Relaxed structures from a DFT study of gaseous Al(iPr)3; name: triisopropylaluminium

They can include metastable forms and fragments. An ion may have rearranged or come apart. Learned potentials proposed many of the starting structures.

The neutral form of Al(iPr)3 (1 Al, 9 C and 21 H atoms, singlet), relaxed in ωB97X-D3(BJ):
31
pbc="F F F"
Al -0.069 -0.028 -0.15
C -1.095 -0.633 2.457
C -1.322 -1.032 0.986
C -1.203 -2.552 0.802
H -1.793 -1.158 3.135
H -0.076 -0.89 2.796
H -1.233 0.448 2.622
H -2.35 -0.726 0.715
H -0.185 -2.907 1.039
H -1.897 -3.103 1.462
H -1.417 -2.864 -0.234
C 2.284 -0.17 -1.924
C 1.572 -0.905 -0.782
C 2.485 -1.023 0.455
H 1.677 -0.148 -2.844
H 3.25 -0.643 -2.181
H 2.502 0.879 -1.657
H 1.33 -1.931 -1.115
H 3.442 -1.522 0.215
H 2.014 -1.601 1.269
H 2.746 -0.031 0.868
C -1.044 1.852 -2.001
C -0.422 1.855 -0.59
C -1.336 2.574 0.41
H -1.272 2.875 -2.352
H -1.998 1.294 -2.025
H -0.377 1.395 -2.752
H 0.537 2.402 -0.651
H -2.288 2.032 0.55
H -1.594 3.595 0.073
H -0.87 2.667 1.405

The cation of Al(iPr)3 (1 Al, 9 C and 21 H atoms, charge +1, doublet), relaxed in ωB97X-D3(BJ):
31
pbc="F F F"
Al -0.023 -0.23 -0.135
C -0.715 -2.107 1.84
C -1.374 -0.967 1.041
C -2.565 -1.466 0.201
H -1.459 -2.604 2.485
H -0.298 -2.886 1.178
H 0.098 -1.751 2.493
H -1.727 -0.19 1.741
H -2.257 -2.22 -0.543
H -3.316 -1.949 0.848
H -3.075 -0.651 -0.337
C 2.159 0.227 -2.081
C 1.604 -0.755 -1.044
C 2.633 -1.085 0.059
H 1.451 0.414 -2.905
H 3.084 -0.167 -2.532
H 2.419 1.199 -1.629
H 1.34 -1.701 -1.556
H 3.55 -1.507 -0.385
H 2.259 -1.824 0.786
H 2.94 -0.186 0.621
C -1.903 2.212 -0.463
C -0.445 1.899 -0.492
C 0.426 2.24 0.691
H -2.023 3.307 -0.59
H -2.373 1.946 0.496
H -2.453 1.741 -1.292
H 0.05 1.935 -1.476
H -0.061 2.026 1.655
H 0.625 3.33 0.667
H 1.426 1.77 0.656

The anion of Al(iPr)3 (1 Al, 9 C and 21 H atoms, charge -1, doublet), relaxed in ωB97X-D3(BJ):
31
pbc="F F F"
Al 0.259 -0.704 0.423
C 0.179 2.234 0.691
C 0.599 0.992 1.49
C 0.001 1.036 2.9
H 0.461 3.186 1.193
H -0.917 2.266 0.551
H 0.63 2.251 -0.316
H 1.702 1.027 1.6
H -1.103 0.99 2.873
H 0.268 1.965 3.449
H 0.339 0.179 3.507
C 2.937 -0.407 -0.884
C 1.467 -0.689 -1.207
C 1.335 -1.964 -2.048
H 3.354 -1.189 -0.222
H 3.064 0.555 -0.357
H 3.579 -0.374 -1.791
H 1.093 0.158 -1.823
H 0.287 -2.163 -2.332
H 1.931 -1.926 -2.987
H 1.682 -2.846 -1.48
C -1.958 -0.065 -1.47
C -1.665 -0.9 -0.215
C -2.703 -0.601 0.872
H -1.278 -0.316 -2.302
H -1.834 1.016 -1.276
H -2.997 -0.204 -1.842
H -1.775 -1.967 -0.496
H -2.662 0.459 1.18
H -3.745 -0.794 0.536
H -2.53 -1.204 1.78
